Relaxed structures: Pnma SrY2O4(100) on C2/m Gd3BiO3(001)

2 cells of SrY2O4(100) on 3 of Gd3BiO3(001), with [010] along [110]; the film is strained by +1.1% and −4.9% in the plane and +1.4% along its normal. The learned potential PET-MAD placed the film on the substrate, for up to three pairs of terminations. DFT then relaxed up to 6 Å on each side of the interface, with the rest of the substrate held and the rest of the film rigid, and the same atoms of each slab alone.

The interface (18 Bi, 54 Gd, 118 O, 16 Sr and 32 Y atoms), relaxed in r2SCAN+rVV10:
238
Lattice="-1.9673 6.5978 0 -11.804 0 0 0 0 64" pbc="T T F"
Gd -11.803 1.031 6.713
Gd -7.868 1.031 6.713
Gd -3.934 1.031 6.713
O -9.836 1.95 6.691
O -5.901 1.95 6.691
O -1.966 1.95 6.691
Bi -11.804 5.165 7.451
Bi -7.869 5.165 7.451
Bi -3.934 5.165 7.451
Gd -9.836 2.949 8.663
Gd -5.902 2.949 8.663
Gd -1.967 2.949 8.663
O -11.803 1.729 8.878
O -7.868 1.729 8.878
O -3.934 1.729 8.878
Gd -9.84 6.307 9.933
Gd -5.905 6.307 9.933
Gd -1.971 6.307 9.933
O -9.837 4.032 10.702
O -5.903 4.032 10.702
O -1.968 4.032 10.702
O -11.805 6.43 11.036
O -7.87 6.43 11.036
O -3.935 6.43 11.036
Gd -11.804 4.159 11.864
Gd -7.869 4.159 11.864
Gd -3.935 4.159 11.864
O -11.804 2.176 12.877
O -7.869 2.176 12.877
O -3.935 2.176 12.877
Gd -9.837 1.044 12.974
Gd -5.902 1.044 12.974
Gd -1.967 1.044 12.974
Bi -9.837 5.292 14.167
Bi -5.902 5.292 14.167
Bi -1.967 5.292 14.167
O -9.837 1.715 15.091
O -5.902 1.715 15.091
O -1.967 1.715 15.091
Gd -11.804 2.79 15.414
Gd -7.869 2.79 15.414
Gd -3.935 2.79 15.414
Gd -9.837 0.069 16.655
Gd -5.902 0.069 16.655
Gd -1.967 0.069 16.655
O -11.804 1.144 16.978
O -7.869 1.144 16.978
O -3.935 1.144 16.978
Bi -9.837 4.165 17.902
Bi -5.902 4.165 17.902
Bi -1.967 4.165 17.902
Gd -11.804 1.815 19.095
Gd -7.869 1.815 19.095
Gd -3.935 1.815 19.095
O -9.837 0.683 19.192
O -5.902 0.683 19.192
O -1.967 0.683 19.192
Gd -11.804 5.298 20.205
Gd -7.869 5.298 20.205
Gd -3.935 5.298 20.205
O -11.804 3.002 21.087
O -7.869 3.002 21.087
O -3.935 3.002 21.087
O -9.837 5.502 21.338
O -5.902 5.502 21.338
O -1.967 5.502 21.338
Gd -9.837 3.206 22.219
Gd -5.902 3.206 22.219
Gd -1.967 3.206 22.219
O -9.837 1.223 23.233
O -5.902 1.223 23.233
O -1.967 1.223 23.233
Gd -11.804 0.091 23.33
Gd -7.869 0.091 23.33
Gd -3.935 0.091 23.33
Bi -11.804 4.339 24.523
Bi -7.869 4.339 24.523
Bi -3.935 4.339 24.523
O -11.804 0.762 25.447
O -7.869 0.762 25.447
O -3.935 0.762 25.447
Gd -9.837 1.837 25.77
Gd -5.902 1.837 25.77
Gd -1.967 1.837 25.77
Gd -9.837 5.714 27.011
Gd -5.902 5.714 27.011
Gd -1.967 5.714 27.011
O -9.837 0.191 27.334
O -5.902 0.191 27.334
O -1.967 0.191 27.334
Bi -11.804 3.212 28.258
Bi -7.869 3.212 28.258
Bi -3.935 3.212 28.258
Gd -9.837 0.862 29.45
Gd -5.902 0.862 29.45
Gd -1.967 0.862 29.45
O -9.837 6.328 29.548
O -5.902 6.328 29.548
O -1.967 6.328 29.548
Gd -9.837 4.345 30.561
Gd -5.902 4.345 30.561
Gd -1.967 4.345 30.561
O -5.904 2.004 31.435
O -9.835 2.078 31.391
O -1.965 2.097 31.392
O -11.816 4.419 31.679
O -7.851 4.562 31.678
O -3.942 4.427 31.775
Gd -11.791 2.142 32.546
Gd -3.911 2.157 32.504
Gd -7.901 2.257 32.54
O -2.013 6.526 32.895
O -7.987 0.226 33.516
O -3.749 0.162 33.579
Gd -3.789 5.519 33.692
Gd -11.929 5.604 33.665
Gd -7.893 5.759 33.673
Bi -5.873 3.34 34.778
Bi -9.88 3.475 34.83
Bi -1.896 3.224 35.062
O -10.223 0.043 35.651
O -5.808 0.091 35.692
Gd -8.193 0.744 35.821
Gd -3.649 0.811 35.804
O -3.733 6.535 36.623
Gd -11.689 1.085 36.833
Sr -7.443 4.869 37.242
O -8.573 2.42 37.618
Sr -6.155 1.796 37.662
O -9.684 6.133 37.704
O -4.191 0.559 38.191
O -5.25 3.79 38.532
Y -4.293 5.857 38.803
O -10.99 0.363 38.867
Y -9.903 4.119 38.852
O -11.943 3.443 39.031
Y -8.812 0.843 39.134
Y -3.221 2.623 39.088
O -1.88 1.137 39.788
O -2.894 4.571 39.799
O -7.914 4.766 39.779
O -6.893 1.479 40.015
Y -12.738 5.066 40.448
Y -11.748 1.801 40.545
O -9.636 2.461 40.526
O -10.621 5.648 40.498
Y -5.277 0.127 40.562
Y -6.268 3.518 40.569
O -4.313 2.239 40.98
O -5.38 5.564 41.026
O -1.084 3.274 41.898
O -1.999 6.538 41.907
Sr -2.486 0.998 42.311
Sr -9.425 4.291 42.275
Sr -3.459 4.344 42.322
Sr -8.415 1.003 42.353
O -7.945 6.554 42.648
O -6.962 3.263 42.684
O -10.252 2.245 43.553
O -11.236 5.544 43.553
Y -5.795 1.817 44.024
Y -6.779 5.116 44.024
Y -11.214 0.16 44.075
O -3.694 2.444 44.105
Y -12.197 3.459 44.075
O -4.678 5.743 44.105
O -1.017 1.473 44.698
O -2.001 4.772 44.698
O -7.653 1.233 44.996
O -8.636 4.532 44.996
O -4.979 0.264 45.585
Y -9.265 2.545 45.614
O -5.963 3.563 45.585
Y -10.249 5.844 45.614
Y -2.879 0.893 45.667
Y -3.863 4.192 45.667
O -10.226 0.46 46.138
O -11.209 3.759 46.138
O -2.688 2.746 47.009
O -3.671 6.045 47.009
Sr -12.072 1.681 47.393
Sr -6.171 1.68 47.381
Sr -13.056 4.98 47.393
Sr -7.155 4.979 47.381
O -8.588 2.748 47.764
O -9.572 6.046 47.764
O -4.326 0.46 48.638
O -5.31 3.759 48.638
Y -8.782 0.893 49.105
Y -9.765 4.192 49.105
O -10.882 0.265 49.189
Y -3.366 2.546 49.16
O -11.866 3.563 49.189
Y -4.35 5.845 49.16
O -1.753 1.234 49.776
O -2.736 4.533 49.776
O -6.923 1.476 50.077
O -7.907 4.775 50.077
Y -5.314 0.163 50.699
Y -11.698 1.815 50.749
O -9.598 2.445 50.668
Y -6.298 3.462 50.699
Y -12.682 5.114 50.749
O -10.582 5.744 50.668
O -4.352 2.247 51.221
O -5.335 5.545 51.221
O -1.049 3.262 52.111
O -2.032 6.561 52.111
Sr -8.345 1.026 52.443
Sr -9.328 4.325 52.443
Sr -2.549 0.995 52.504
Sr -3.533 4.293 52.504
O -6.97 3.254 52.812
O -7.954 6.553 52.812
O -10.268 2.24 53.769
O -11.252 5.539 53.769
Y -11.246 0.145 54.237
Y -12.229 3.444 54.237
Y -5.777 1.825 54.281
O -3.63 2.474 54.279
Y -6.761 5.124 54.281
O -4.614 5.773 54.279
O -7.784 1.194 54.926
O -8.768 4.493 54.926
O -0.958 1.488 54.97
O -1.942 4.787 54.97
O -4.973 0.267 55.628
O -5.956 3.566 55.628
Y -9.225 2.561 55.653
Y -10.208 5.86 55.653
Y -2.939 0.886 55.907
Y -3.923 4.185 55.907
O -10.133 0.482 56.442
O -11.117 3.781 56.442
O -2.517 2.815 57.139
O -3.5 6.114 57.139
Sr -12.169 1.663 57.382
Sr -13.153 4.962 57.382

The strained slab of Pnma SrY2O4(100) alone (64 O, 16 Sr and 32 Y atoms), relaxed in r2SCAN+rVV10:
112
Lattice="-1.9673 6.5978 0 -11.804 0 0 0 0 33.6" pbc="T T F"
Sr -6.277 1.666 6.832
Sr -7.26 4.965 6.832
O -8.441 2.81 7.032
O -9.424 6.109 7.032
O -4.236 0.485 7.731
O -5.22 3.784 7.731
Y -8.853 0.882 8.283
Y -9.836 4.181 8.283
O -10.889 0.263 8.544
Y -3.332 2.561 8.541
O -11.872 3.562 8.544
Y -4.315 5.861 8.541
O -6.858 1.492 9.198
O -7.842 4.791 9.198
O -1.893 1.196 9.253
O -2.877 4.494 9.253
Y -11.691 1.821 9.898
O -9.538 2.473 9.896
Y -12.675 5.119 9.898
O -10.522 5.772 9.896
Y -5.354 0.147 9.958
Y -6.337 3.446 9.958
O -4.382 2.241 10.415
O -5.365 5.54 10.414
O -1.084 3.251 11.364
O -2.068 6.55 11.364
Sr -8.465 0.994 11.693
Sr -9.449 4.293 11.693
Sr -2.451 1.031 11.756
Sr -3.435 4.329 11.756
O -6.975 3.259 12.066
O -7.959 6.558 12.066
O -10.27 2.243 12.966
O -11.254 5.542 12.966
Y -5.813 1.815 13.438
Y -6.797 5.114 13.438
Y -11.232 0.158 13.488
O -3.712 2.442 13.518
Y -12.215 3.457 13.488
O -4.696 5.74 13.518
O -1.035 1.471 14.111
O -2.019 4.77 14.111
O -7.671 1.231 14.41
O -8.655 4.529 14.41
O -4.997 0.262 14.998
Y -9.283 2.543 15.027
O -5.981 3.561 14.998
Y -10.267 5.842 15.027
Y -2.897 0.891 15.08
Y -3.881 4.19 15.08
O -10.244 0.458 15.552
O -11.227 3.757 15.552
O -2.706 2.744 16.422
O -3.689 6.043 16.422
Sr -12.09 1.679 16.806
Sr -6.189 1.678 16.794
Sr -13.074 4.978 16.806
Sr -7.173 4.977 16.794
O -8.606 2.745 17.177
O -9.59 6.044 17.177
O -4.344 0.458 18.051
O -5.328 3.757 18.051
Y -8.8 0.891 18.518
Y -9.783 4.19 18.518
O -10.9 0.262 18.602
Y -3.384 2.544 18.573
O -11.884 3.561 18.602
Y -4.368 5.843 18.573
O -1.771 1.232 19.189
O -2.754 4.53 19.189
O -6.941 1.474 19.49
O -7.925 4.773 19.49
Y -5.332 0.161 20.113
O -9.616 2.442 20.081
Y -6.316 3.46 20.113
O -10.6 5.741 20.081
Y -11.716 1.812 20.162
Y -12.7 5.111 20.162
O -4.37 2.244 20.634
O -5.354 5.543 20.634
O -1.067 3.26 21.524
O -2.05 6.559 21.524
Sr -8.363 1.024 21.856
Sr -2.567 0.993 21.917
Sr -9.346 4.323 21.856
Sr -3.55 4.291 21.917
O -6.989 3.252 22.225
O -7.972 6.551 22.225
O -10.286 2.238 23.182
O -11.27 5.537 23.182
Y -11.264 0.143 23.65
Y -12.247 3.442 23.65
Y -5.795 1.823 23.694
O -3.648 2.472 23.692
Y -6.779 5.122 23.694
O -4.632 5.771 23.692
O -7.802 1.192 24.34
O -8.786 4.491 24.34
O -0.976 1.486 24.383
O -1.96 4.785 24.383
O -4.991 0.265 25.041
O -5.974 3.563 25.041
Y -9.243 2.558 25.066
Y -10.226 5.857 25.066
Y -2.957 0.884 25.32
Y -3.941 4.183 25.32
O -10.151 0.48 25.855
O -11.135 3.779 25.855
O -2.535 2.812 26.553
O -3.518 6.112 26.553
Sr -12.187 1.661 26.796
Sr -13.171 4.96 26.796
